Relaxed structures: I4/mcm W5Si3(101) on Im-3m Ta(110)

2 cells of W5Si3(101) on 13 of Ta(110), with [1-1-1] along [3-3-1]; the film is strained by −0.4% and −3.2% in the plane and +1.9% along its normal. The learned potential PET-MAD placed the film on the substrate, for up to three pairs of terminations. DFT then relaxed up to 6 Å on each side of the interface, with the rest of the substrate held and the rest of the film rigid, and the same atoms of each slab alone.

The interface (36 Si, 65 Ta and 60 W atoms), relaxed in r2SCAN+rVV10:
161
Lattice="-6.6563 2.6896 0 -3.8036 -13.4478 0 0 0 38.4" pbc="T T F"
Ta -7.607 -10.761 7.593
Ta -4.754 -10.761 7.593
Ta -8.557 -8.071 7.593
Ta -5.705 -8.071 7.593
Ta -2.852 -8.071 7.593
Ta -6.656 -5.382 7.593
Ta -3.803 -5.382 7.593
Ta -7.607 -2.692 7.593
Ta -4.754 -2.692 7.593
Ta -1.901 -2.692 7.593
Ta -5.705 -0.003 7.593
Ta -2.852 -0.003 7.593
Ta -6.656 2.687 7.593
Ta -5.705 -12.104 9.798
Ta -9.509 -9.414 9.798
Ta -6.656 -9.414 9.798
Ta -3.803 -9.414 9.798
Ta -7.607 -6.725 9.798
Ta -4.754 -6.725 9.798
Ta -1.901 -6.725 9.798
Ta -5.705 -4.035 9.798
Ta -2.852 -4.035 9.798
Ta -6.656 -1.346 9.798
Ta -3.803 -1.346 9.798
Ta -0.951 -1.346 9.798
Ta -4.754 1.344 9.798
Ta -7.607 -10.758 12.162
Ta -4.755 -10.758 12.162
Ta -8.558 -8.069 12.162
Ta -5.705 -8.069 12.162
Ta -2.853 -8.069 12.162
Ta -6.656 -5.379 12.162
Ta -3.804 -5.379 12.162
Ta -7.607 -2.69 12.162
Ta -4.755 -2.69 12.162
Ta -1.902 -2.69 12.162
Ta -5.705 0 12.162
Ta -2.853 0 12.162
Ta 0 0 12.162
Ta -9.503 -9.419 14.43
Ta -7.607 -6.724 14.43
Ta -1.952 -6.722 14.435
Ta -5.723 -4.028 14.425
Ta -2.863 -4.021 14.427
Ta -6.676 -1.326 14.422
Ta -0.921 -1.344 14.443
Ta -5.697 -12.128 14.462
Ta -3.795 -9.406 14.452
Ta -4.784 -6.751 14.469
Ta -3.807 -1.32 14.459
Ta -4.733 1.37 14.502
Ta -6.663 -9.416 14.575
Ta -4.716 -10.822 16.676
Ta -8.448 -8.116 16.74
Ta -6.685 -5.314 16.711
Ta -4.87 -2.686 16.737
Ta -7.741 -2.63 16.682
Ta -10.384 -10.751 16.761
Ta -2.93 -8.029 16.836
Ta -3.879 -5.29 16.808
Ta -1.888 -2.635 16.805
Ta -2.752 -0.071 16.784
Ta -5.685 -0.025 16.811
Ta -5.684 -8.13 17.002
Ta -7.562 -10.883 17.239
W -3.297 -10.171 18.849
Si -5.474 -6.196 18.893
Si -6.871 -3.472 18.949
Si -3.638 -3.497 18.905
Si -5.74 -9.996 19.002
Si -3.895 0.502 19.022
Si -9.311 -9.853 19.075
W -7.994 -5.648 19.068
W -1.138 -3.767 19.073
W -6.304 1.189 19.113
W -5.206 -12.461 19.172
W -2.898 -5.918 19.254
W -5.225 -1.6 19.298
W -7.396 -8.261 19.495
W -2.391 -1.395 20.003
W -4.266 -8.079 20.059
W -7.575 -10.936 20.616
W -5.485 -4.329 20.846
Si -9.042 -6.751 21.199
Si -7.171 0.025 21.28
W -6.556 2.438 21.347
W -4.423 -10.895 21.415
W -8.339 -4.341 21.366
Si -6.103 -9.092 21.496
W -2.526 -4.162 21.476
Si -4.197 -2.332 21.481
W -6.517 -6.621 21.625
W -4.671 0.135 21.607
Si -4.051 -6.08 21.819
Si -2.265 0.721 21.76
W -6.636 -2.198 22.246
W -8.567 -8.903 22.302
W -2.252 -1.506 22.94
W -4.145 -8.256 22.975
Si -8.553 -11.195 23.266
Si -6.627 -4.468 23.316
W -6.16 -10.572 23.605
W -4.249 -3.838 23.645
W -4.219 -12.822 23.671
Si -6.594 -8.111 23.704
W -2.286 -6.106 23.679
Si -4.697 -1.377 23.692
W -8.299 -6.243 23.819
W -6.408 0.488 23.815
Si -3.647 -10.399 24.087
Si -1.745 -3.675 24.087
W -5.203 -6.157 24.499
W -3.301 0.566 24.499
W -8.457 -9.09 25.155
W -6.555 -2.366 25.155
Si -3.354 -7.539 25.567
Si -1.452 -0.815 25.567
W -5.347 -8.978 25.817
W -3.445 -2.254 25.817
Si -7.073 -7.129 25.922
Si -5.171 -0.406 25.922
W -4.702 -11.838 25.952
W -2.8 -5.114 25.952
W -7.529 -4.663 26.053
W -5.628 2.061 26.053
Si -7.018 -10.781 26.315
Si -5.116 -4.057 26.315
W -2.863 -9.688 26.716
W -0.961 -2.964 26.716
W -5.125 -6.312 27.366
W -3.223 0.412 27.366
Si -9.531 -9.261 27.785
Si -7.629 -2.537 27.785
W -7.129 -8.648 27.983
W -5.227 -1.924 27.983
Si -7.576 -6.132 28.103
Si -5.674 0.592 28.103
W -5.22 -10.886 28.206
W -3.318 -4.162 28.206
W -2.635 -7.011 28.321
W -0.733 -0.287 28.321
Si -4.6 -8.482 28.409
Si -2.698 -1.758 28.409
W -8.09 -10.951 28.994
W -6.188 -4.227 28.994
W -9.347 -7.156 29.577
W -7.445 -0.432 29.577
W -6.313 -7.1 30.001
W -4.411 -0.376 30.001
Si -6.298 -12.206 30.252
W -3.781 -12.21 30.318
Si -4.396 -5.482 30.252
W -1.88 -5.486 30.318
W -5.531 -9.715 30.438
W -3.63 -2.991 30.438
Si -7.939 -8.982 30.666
Si -7.909 -5.234 30.678
Si -6.037 -2.258 30.666
Si -6.007 1.49 30.678
W -3.771 -7.842 30.821
W -1.869 -1.119 30.821

The strained slab of I4/mcm W5Si3(101) alone (36 Si and 60 W atoms), relaxed in r2SCAN+rVV10:
96
Lattice="-6.6563 2.6896 0 -3.8036 -13.4478 0 0 0 25.6" pbc="T T F"
W -3.337 -10.254 6.834
W -1.432 -3.529 6.833
Si -5.834 -10.055 6.925
Si -9.274 -9.956 6.879
Si -3.93 -3.334 6.93
Si -7.372 -3.232 6.875
Si -5.794 -6.325 6.983
Si -3.891 0.4 6.983
W -8.196 -5.572 7.116
W -6.291 1.151 7.117
W -5.128 -12.47 7.316
W -3.226 -5.751 7.314
W -7.481 -8.274 7.563
W -5.577 -1.55 7.562
W -4.378 -8.155 8.004
W -2.476 -1.43 8.005
W -7.626 -10.999 8.654
W -5.727 -4.275 8.656
Si -9.135 -6.817 9.133
Si -7.233 -0.094 9.132
W -8.506 -4.365 9.321
W -6.606 2.357 9.324
W -4.471 -10.936 9.372
W -2.569 -4.212 9.371
Si -6.188 -9.138 9.483
Si -4.286 -2.414 9.482
W -6.642 -6.648 9.627
W -4.741 0.075 9.627
Si -4.229 -6.042 9.763
Si -2.328 0.682 9.764
W -8.677 -8.965 10.289
W -6.775 -2.24 10.291
W -4.249 -8.275 10.918
W -2.347 -1.551 10.918
Si -8.661 -11.244 11.273
Si -6.76 -4.521 11.273
W -4.334 -12.871 11.645
W -6.269 -10.62 11.578
W -2.433 -6.148 11.644
W -4.367 -3.896 11.578
Si -6.71 -8.153 11.685
Si -4.808 -1.43 11.685
W -8.445 -6.28 11.801
W -6.543 0.444 11.8
Si -3.77 -10.445 12.065
Si -1.869 -3.721 12.065
W -5.326 -6.203 12.477
W -3.424 0.521 12.477
W -8.58 -9.136 13.133
W -6.679 -2.412 13.133
Si -3.477 -7.585 13.545
Si -1.575 -0.861 13.545
W -5.47 -9.024 13.795
W -3.568 -2.3 13.795
W -4.825 -11.884 13.93
Si -7.197 -7.175 13.9
W -2.923 -5.16 13.93
Si -5.295 -0.451 13.9
W -7.653 -4.709 14.031
W -5.751 2.015 14.031
Si -7.141 -10.826 14.293
Si -5.239 -4.103 14.293
W -2.986 -9.733 14.694
W -1.084 -3.01 14.694
W -5.248 -6.358 15.344
W -3.346 0.366 15.344
Si -9.654 -9.307 15.763
Si -7.752 -2.583 15.763
W -7.253 -8.694 15.961
W -5.351 -1.97 15.961
Si -7.699 -6.178 16.081
Si -5.798 0.546 16.081
W -5.344 -10.932 16.184
W -3.442 -4.208 16.184
W -2.759 -7.057 16.299
W -0.857 -0.333 16.299
Si -4.723 -8.527 16.387
Si -2.821 -1.803 16.387
W -8.213 -10.997 16.972
W -6.311 -4.273 16.972
W -2.813 -9.891 17.555
W -0.912 -3.167 17.555
W -6.436 -7.145 17.979
W -4.534 -0.422 17.979
Si -6.421 -12.252 18.23
Si -4.519 -5.528 18.23
W -3.905 -12.256 18.296
W -2.003 -5.532 18.296
W -5.655 -9.761 18.416
W -3.753 -3.037 18.416
Si -8.062 -9.028 18.644
Si -6.16 -2.304 18.644
Si -8.032 -5.28 18.656
Si -6.13 1.444 18.656
W -3.895 -7.888 18.799
W -1.993 -1.164 18.799

The interface (36 Si, 65 Ta and 60 W atoms), relaxed in r2SCAN+rVV10:
161
Lattice="-6.6563 2.6896 0 -3.8036 -13.4478 0 0 0 38.4" pbc="T T F"
Ta -7.607 -10.761 7.399
Ta -4.754 -10.761 7.399
Ta -8.557 -8.071 7.399
Ta -5.705 -8.071 7.399
Ta -2.852 -8.071 7.399
Ta -6.656 -5.382 7.399
Ta -3.803 -5.382 7.399
Ta -7.607 -2.692 7.399
Ta -4.754 -2.692 7.399
Ta -1.901 -2.692 7.399
Ta -5.705 -0.003 7.399
Ta -2.852 -0.003 7.399
Ta -6.656 2.687 7.399
Ta -5.705 -12.104 9.604
Ta -9.509 -9.414 9.604
Ta -6.656 -9.414 9.604
Ta -3.803 -9.414 9.604
Ta -7.607 -6.725 9.604
Ta -4.754 -6.725 9.604
Ta -1.901 -6.725 9.604
Ta -5.705 -4.035 9.604
Ta -2.852 -4.035 9.604
Ta -6.656 -1.346 9.604
Ta -3.803 -1.346 9.604
Ta -0.951 -1.346 9.604
Ta -4.754 1.344 9.604
Ta -7.607 -10.758 11.969
Ta -4.755 -10.758 11.969
Ta -8.558 -8.069 11.969
Ta -5.705 -8.069 11.969
Ta -2.853 -8.069 11.969
Ta -6.656 -5.379 11.969
Ta -3.804 -5.379 11.969
Ta -7.607 -2.69 11.969
Ta -4.755 -2.69 11.969
Ta -1.902 -2.69 11.969
Ta -5.705 0 11.969
Ta -2.853 0 11.969
Ta 0 0 11.969
Ta -6.638 -9.383 14.23
Ta -1.942 -6.759 14.235
Ta -4.791 -6.733 14.208
Ta -2.86 -4.022 14.206
Ta -5.637 -12.069 14.297
Ta -9.477 -9.442 14.286
Ta -7.625 -6.732 14.284
Ta -5.752 -4.013 14.257
Ta -3.792 -1.38 14.267
Ta -6.615 -1.321 14.269
Ta -0.93 -1.341 14.268
Ta -4.717 1.283 14.276
Ta -3.81 -9.436 14.359
Ta -7.466 -10.708 16.445
Ta -3.944 -5.369 16.404
Ta -8.48 -8.12 16.544
Ta -1.967 -2.652 16.522
Ta -7.698 -2.596 16.519
Ta -2.744 0.004 16.537
Ta -5.692 -7.978 16.638
Ta -6.802 -5.268 16.638
Ta -6.454 2.514 16.583
Ta -2.896 -8.142 16.709
Ta -4.804 -2.752 16.715
Ta -5.614 -0.102 16.785
Ta -4.689 -10.801 17.045
Si -2.772 -6.161 18.582
Si -4.918 -12.916 18.69
Si -6.607 -9.53 18.721
Si -7.477 -0.702 18.737
W -3.494 1.341 18.728
Si -9.405 -7.237 18.771
W -5.132 -5.346 18.78
W -9.125 -9.694 18.859
W -6.983 -3.174 18.959
W -2.564 -1.513 18.977
W -4.527 -8.168 19.106
Si -4.601 -2.79 19.368
W -6.248 1.311 19.644
W -8.167 -5.353 19.794
W -4.843 -10.871 20.239
W -2.79 -4.256 20.441
Si -6.269 -6.831 20.466
Si -4.383 -0.063 20.571
W -7.636 -10.993 20.983
W -8.318 -8.157 21.024
Si -3.376 -9.043 21.139
W -5.696 -4.403 21.106
Si -1.434 -2.296 21.095
W -6.396 -1.448 21.06
W -1.952 0.176 21.235
W -3.818 -6.563 21.311
Si -10.004 -9.975 21.416
Si -8.033 -3.3 21.52
W -5.853 -8.839 21.875
W -3.911 -2.122 21.867
W -8.08 -5.527 22.641
W -6.176 1.235 22.574
Si -5.821 -11.137 22.895
Si -3.899 -4.413 22.956
W -3.419 -10.541 23.223
W -1.514 -3.802 23.234
W -8.139 -10.097 23.295
Si -3.887 -8.079 23.343
W -6.211 -3.37 23.329
Si -1.97 -1.336 23.324
W -3.692 0.528 23.421
W -5.597 -6.214 23.459
Si -7.58 -7.677 23.709
Si -5.677 -0.921 23.713
W -4.39 -12.845 24.119
W -2.488 -6.122 24.119
W -5.742 -9.054 24.776
W -3.84 -2.33 24.776
Si -7.295 -4.814 25.188
Si -5.393 1.91 25.188
W -2.632 -8.942 25.438
W -0.73 -2.218 25.438
W -8.64 -9.11 25.564
Si -4.361 -7.098 25.566
W -6.739 -2.386 25.564
Si -2.459 -0.374 25.566
W -6.713 -11.359 25.688
W -4.811 -4.635 25.688
Si -4.291 -10.748 25.919
Si -2.389 -4.024 25.919
W -6.797 -6.957 26.323
W -4.895 -0.233 26.323
W -4.31 -13.002 26.985
W -2.408 -6.278 26.985
Si -6.806 -9.213 27.401
Si -4.904 -2.489 27.401
W -4.394 -8.604 27.621
W -2.492 -1.88 27.621
W -9.154 -8.138 27.824
Si -4.855 -6.118 27.764
W -7.252 -1.414 27.824
Si -2.953 0.606 27.764
W -8.443 -11.003 27.954
W -6.541 -4.279 27.954
Si -8.553 -5.725 28.097
Si -6.651 0.998 28.097
W -5.343 -10.913 28.559
W -3.441 -4.189 28.559
W -6.713 -7.16 29.169
W -4.811 -0.436 29.169
W -3.525 -6.971 29.703
W -1.623 -0.247 29.703
Si -10.02 -9.574 29.763
Si -8.118 -2.85 29.763
W -7.522 -9.56 30
W -5.62 -2.836 30
W -2.998 -9.756 30.092
W -1.096 -3.032 30.092
Si -5.392 -5.338 30.335
Si -3.49 1.386 30.335
W -7.859 -5.191 30.526
W -5.957 1.533 30.526
Si -5.223 -8.62 30.602
Si -3.321 -1.896 30.602
W -5.191 -11.042 31.039
W -3.289 -4.319 31.039

The strained slab of I4/mcm W5Si3(101) alone (36 Si and 60 W atoms), relaxed in r2SCAN+rVV10:
96
Lattice="-6.6563 2.6896 0 -3.8036 -13.4478 0 0 0 25.6" pbc="T T F"
Si -4.767 -12.967 6.543
Si -2.865 -6.243 6.543
Si -9.366 -7.352 6.753
Si -7.464 -0.628 6.753
W -7.097 -12.007 6.873
W -5.194 -5.281 6.873
W -9.015 -9.8 7.062
Si -6.53 -9.427 7.128
W -7.114 -3.076 7.062
Si -4.628 -2.701 7.128
W -4.392 -8.124 7.225
W -2.491 -1.399 7.226
W -8.146 -5.355 7.811
W -6.244 1.369 7.811
W -4.752 -10.95 8.228
W -2.85 -4.226 8.226
Si -6.259 -6.888 8.363
Si -4.358 -0.162 8.369
W -7.567 -11.111 9.087
W -8.241 -8.18 9.079
W -5.666 -4.388 9.087
W -6.339 -1.457 9.079
Si -3.315 -9.105 9.168
Si -1.413 -2.381 9.168
W -3.813 -6.59 9.277
W -1.91 0.134 9.278
Si -9.957 -9.99 9.504
Si -8.056 -3.266 9.504
W -5.806 -8.877 9.876
W -3.904 -2.154 9.876
W -8.056 -5.505 10.622
W -6.154 1.219 10.622
Si -5.791 -11.144 10.98
Si -3.889 -4.42 10.98
W -3.405 -10.562 11.247
W -1.503 -3.838 11.247
W -8.113 -10.11 11.343
W -6.211 -3.386 11.343
Si -3.858 -8.087 11.36
Si -1.956 -1.363 11.36
W -5.564 -6.22 11.469
W -3.662 0.504 11.468
Si -7.553 -7.669 11.736
Si -5.651 -0.945 11.736
W -4.365 -12.867 12.147
W -2.464 -6.143 12.147
W -5.718 -9.075 12.804
W -3.816 -2.352 12.804
Si -7.271 -4.835 13.216
Si -5.369 1.889 13.216
W -2.608 -8.964 13.466
W -0.706 -2.24 13.466
W -8.616 -9.131 13.592
Si -4.337 -7.119 13.594
W -6.714 -2.407 13.592
Si -2.435 -0.395 13.594
W -6.689 -11.38 13.716
W -4.787 -4.657 13.716
Si -4.267 -10.769 13.947
Si -2.365 -4.045 13.947
W -6.773 -6.978 14.351
W -4.871 -0.254 14.351
W -4.286 -13.024 15.013
W -2.384 -6.3 15.013
Si -6.782 -9.234 15.429
Si -4.88 -2.51 15.429
W -4.37 -8.626 15.648
W -2.468 -1.902 15.648
Si -4.83 -6.139 15.791
Si -2.929 0.585 15.791
W -9.13 -8.159 15.852
W -7.228 -1.436 15.852
W -8.419 -11.024 15.982
W -6.517 -4.3 15.982
Si -8.529 -5.747 16.125
Si -6.627 0.977 16.125
W -5.319 -10.934 16.587
W -3.417 -4.21 16.587
W -6.689 -7.181 17.196
W -4.787 -0.457 17.196
W -3.501 -6.992 17.731
W -1.599 -0.268 17.731
Si -9.996 -9.596 17.791
Si -8.094 -2.872 17.791
W -7.498 -9.582 18.027
W -5.596 -2.858 18.027
W -2.974 -9.777 18.119
W -1.072 -3.053 18.119
Si -5.368 -5.359 18.363
Si -3.466 1.365 18.363
Si -5.199 -8.641 18.63
W -7.835 -5.212 18.554
Si -3.297 -1.917 18.63
W -5.933 1.512 18.554
W -5.166 -11.064 19.067
W -3.265 -4.34 19.067

The interface (36 Si, 65 Ta and 60 W atoms), relaxed in r2SCAN+rVV10:
161
Lattice="-6.6563 2.6896 0 -3.8036 -13.4478 0 0 0 38.4" pbc="T T F"
Ta -7.607 -10.761 7.446
Ta -4.754 -10.761 7.446
Ta -8.557 -8.071 7.446
Ta -5.705 -8.071 7.446
Ta -2.852 -8.071 7.446
Ta -6.656 -5.382 7.446
Ta -3.803 -5.382 7.446
Ta -7.607 -2.692 7.446
Ta -4.754 -2.692 7.446
Ta -1.901 -2.692 7.446
Ta -5.705 -0.003 7.446
Ta -2.852 -0.003 7.446
Ta -6.656 2.687 7.446
Ta -5.705 -12.104 9.652
Ta -9.509 -9.414 9.652
Ta -6.656 -9.414 9.652
Ta -3.803 -9.414 9.652
Ta -7.607 -6.725 9.652
Ta -4.754 -6.725 9.652
Ta -1.901 -6.725 9.652
Ta -5.705 -4.035 9.652
Ta -2.852 -4.035 9.652
Ta -6.656 -1.346 9.652
Ta -3.803 -1.346 9.652
Ta -0.951 -1.346 9.652
Ta -4.754 1.344 9.652
Ta -7.607 -10.758 12.016
Ta -4.755 -10.758 12.016
Ta -8.558 -8.069 12.016
Ta -5.705 -8.069 12.016
Ta -2.853 -8.069 12.016
Ta -6.656 -5.379 12.016
Ta -3.804 -5.379 12.016
Ta -7.607 -2.69 12.016
Ta -4.755 -2.69 12.016
Ta -1.902 -2.69 12.016
Ta -5.705 0 12.016
Ta -2.853 0 12.016
Ta 0 0 12.016
Ta -9.412 -9.293 14.208
Ta -1.053 -1.489 14.173
Ta -5.744 -12.071 14.32
Ta -3.855 -9.393 14.315
Ta -1.922 -6.745 14.273
Ta -6.593 -1.351 14.319
Ta -4.72 1.331 14.303
Ta -6.637 -9.411 14.4
Ta -7.606 -6.757 14.405
Ta -5.695 -4.029 14.353
Ta -3.789 -1.326 14.357
Ta -4.79 -6.7 14.467
Ta -2.883 -4.04 14.455
Ta -0.047 -0.016 15.954
Ta -2.955 -8.226 16.523
Ta -7.609 -2.56 16.458
Ta -7.665 -10.844 16.716
Ta -4.725 -10.8 16.74
Ta -6.694 -5.339 16.726
Ta -4.642 -2.564 16.658
Ta -5.635 0.088 16.73
Ta -8.633 -8.277 16.856
Ta -5.853 -8.053 16.914
Ta -1.828 -2.588 16.884
Ta -2.755 0.115 16.894
Ta -3.873 -5.459 17.058
W -0.034 -0.114 18.346
W -8.512 -4.139 18.472
Si -6.367 -3.015 18.635
Si -8.454 -6.565 18.782
W -6.12 -10.203 18.943
W -4.114 -3.533 19.07
Si -6.776 0.243 19.129
W -4.161 -8.174 19.198
Si -8.487 -9.955 19.277
W -2.46 -1.449 19.344
W -6.104 -5.66 19.401
W -4.335 0.968 19.362
W -3.596 -10.908 19.644
W -1.625 -4.337 19.607
Si -5.642 -12.451 19.748
Si -3.653 -5.768 19.932
W -7.108 -8.065 20.255
W -5.254 -1.395 20.326
W -6.608 2.383 20.998
W -8.432 -4.386 21.111
Si -5.269 -9.547 21.291
Si -3.38 -2.8 21.422
W -7.308 -10.959 21.611
W -2.83 -0.381 21.65
Si -8.983 -9.111 21.68
W -4.707 -7.182 21.651
W -5.391 -4.244 21.697
Si -7.085 -2.418 21.701
W -2.809 -9.341 21.887
W -0.907 -2.623 21.871
Si -6.986 -6.119 22.046
Si -5.133 0.658 22.065
W -4.804 -11.665 22.497
W -2.883 -4.957 22.517
W -7.05 -8.328 23.205
W -5.148 -1.582 23.204
Si -2.905 -7.227 23.567
Si -1.006 -0.498 23.551
W -9.057 -10.633 23.82
Si -9.491 -8.178 23.945
W -5.21 -6.168 23.946
W -7.151 -3.908 23.858
Si -7.589 -1.454 23.945
W -3.308 0.556 23.946
W -4.565 -9.023 24.073
W -2.663 -2.299 24.073
Si -6.554 -10.464 24.321
Si -4.652 -3.74 24.321
W -8.11 -6.222 24.733
W -6.208 0.502 24.733
W -4.708 -11.844 25.389
W -2.806 -5.12 25.389
Si -6.261 -7.604 25.801
Si -4.359 -0.88 25.801
W -8.252 -9.052 26.056
W -6.35 -2.328 26.056
W -7.595 -11.898 26.173
Si -3.32 -9.895 26.163
W -5.693 -5.174 26.173
Si -1.418 -3.171 26.163
W -3.771 -7.43 26.271
W -1.869 -0.707 26.271
Si -9.927 -10.866 26.535
Si -8.025 -4.142 26.535
W -5.765 -9.77 26.936
W -3.863 -3.046 26.936
W -8.026 -6.411 27.62
W -6.124 0.313 27.62
Si -5.765 -12.034 28.032
Si -3.863 -5.31 28.032
W -3.379 -11.386 28.236
W -1.478 -4.662 28.236
Si -3.828 -8.861 28.337
Si -1.927 -2.137 28.337
W -8.157 -10.91 28.393
W -6.256 -4.186 28.393
W -5.56 -7.079 28.461
W -3.658 -0.355 28.461
Si -7.539 -8.456 29.049
Si -5.637 -1.732 29.049
W -2.406 -7 29.315
W -0.505 -0.276 29.315
W -5.627 -9.965 29.702
W -3.726 -3.241 29.702
W -9.412 -7.187 30.277
Si -7.278 -5.872 30.268
W -7.51 -0.463 30.277
Si -5.376 0.852 30.268
W -6.704 -12.207 30.503
W -4.802 -5.483 30.503
W -8.67 -10.054 30.627
W -6.768 -3.33 30.627
Si -4.411 -7.952 30.742
Si -2.509 -1.229 30.742
Si -4.276 -11.732 30.995
Si -2.374 -5.008 30.995

The strained slab of I4/mcm W5Si3(101) alone (36 Si and 60 W atoms), relaxed in r2SCAN+rVV10:
96
Lattice="-6.6563 2.6896 0 -3.8036 -13.4478 0 0 0 25.6" pbc="T T F"
W -8.485 -4.343 6.483
W -6.584 2.38 6.481
Si -8.608 -6.719 7.039
Si -6.706 0.004 7.038
W -6.021 -10.139 7.055
W -4.115 -3.415 7.054
Si -8.443 -9.906 7.229
Si -6.537 -3.181 7.222
Si -5.717 -12.559 7.263
Si -3.814 -5.836 7.269
W -4.169 -8.294 7.449
W -2.266 -1.568 7.449
W -6.268 -5.721 7.597
W -4.365 1.001 7.597
W -3.71 -11.08 7.839
W -1.804 -4.359 7.839
W -7.102 -8.143 8.429
W -5.2 -1.42 8.429
W -8.572 -4.345 8.985
W -6.668 2.379 8.985
Si -3.363 -2.83 9.448
Si -5.266 -9.553 9.451
W -7.285 -10.976 9.66
W -4.668 -7.098 9.677
W -5.382 -4.252 9.66
W -2.765 -0.373 9.677
Si -9 -9.161 9.788
Si -7.098 -2.438 9.788
W -2.795 -9.379 9.949
W -0.893 -2.655 9.948
Si -7.032 -6.059 10.145
Si -5.13 0.664 10.144
W -4.806 -11.671 10.62
W -2.904 -4.946 10.621
W -7.038 -8.3 11.28
W -5.136 -1.576 11.28
Si -2.905 -7.228 11.617
Si -1.004 -0.505 11.617
W -9.054 -10.638 11.894
W -7.152 -3.914 11.895
Si -9.491 -8.173 12.011
W -5.21 -6.162 12.012
Si -7.589 -1.449 12.011
W -3.309 0.562 12.012
W -4.566 -9.018 12.139
W -2.664 -2.294 12.139
Si -6.555 -10.459 12.387
Si -4.653 -3.735 12.387
W -8.11 -6.217 12.799
W -6.208 0.507 12.799
W -4.708 -11.839 13.455
W -2.807 -5.115 13.455
Si -6.261 -7.599 13.867
Si -4.359 -0.875 13.867
W -8.252 -9.047 14.122
W -6.351 -2.323 14.122
W -7.596 -11.893 14.239
Si -3.321 -9.89 14.228
W -5.694 -5.169 14.239
Si -1.419 -3.166 14.228
W -3.771 -7.425 14.337
W -1.869 -0.702 14.337
Si -9.927 -10.861 14.601
Si -8.025 -4.137 14.601
W -5.765 -9.765 15.002
W -3.864 -3.041 15.002
W -8.026 -6.405 15.686
W -6.124 0.318 15.686
Si -5.766 -12.029 16.098
Si -3.864 -5.305 16.098
W -3.38 -11.381 16.302
W -1.478 -4.657 16.302
Si -3.829 -8.856 16.403
Si -1.927 -2.132 16.403
W -8.158 -10.905 16.459
W -5.561 -7.074 16.527
W -6.256 -4.181 16.459
W -3.659 -0.35 16.527
Si -7.54 -8.451 17.114
Si -5.638 -1.727 17.114
W -2.407 -6.995 17.381
W -0.505 -0.271 17.381
W -5.628 -9.96 17.768
W -3.726 -3.236 17.768
W -9.413 -7.181 18.343
Si -7.278 -5.867 18.334
W -7.511 -0.458 18.343
Si -5.377 0.857 18.334
W -6.704 -12.202 18.569
W -4.802 -5.478 18.569
W -8.671 -10.049 18.693
W -6.769 -3.325 18.693
Si -4.412 -7.947 18.808
Si -2.51 -1.224 18.808
Si -4.276 -11.727 19.061
Si -2.374 -5.003 19.061
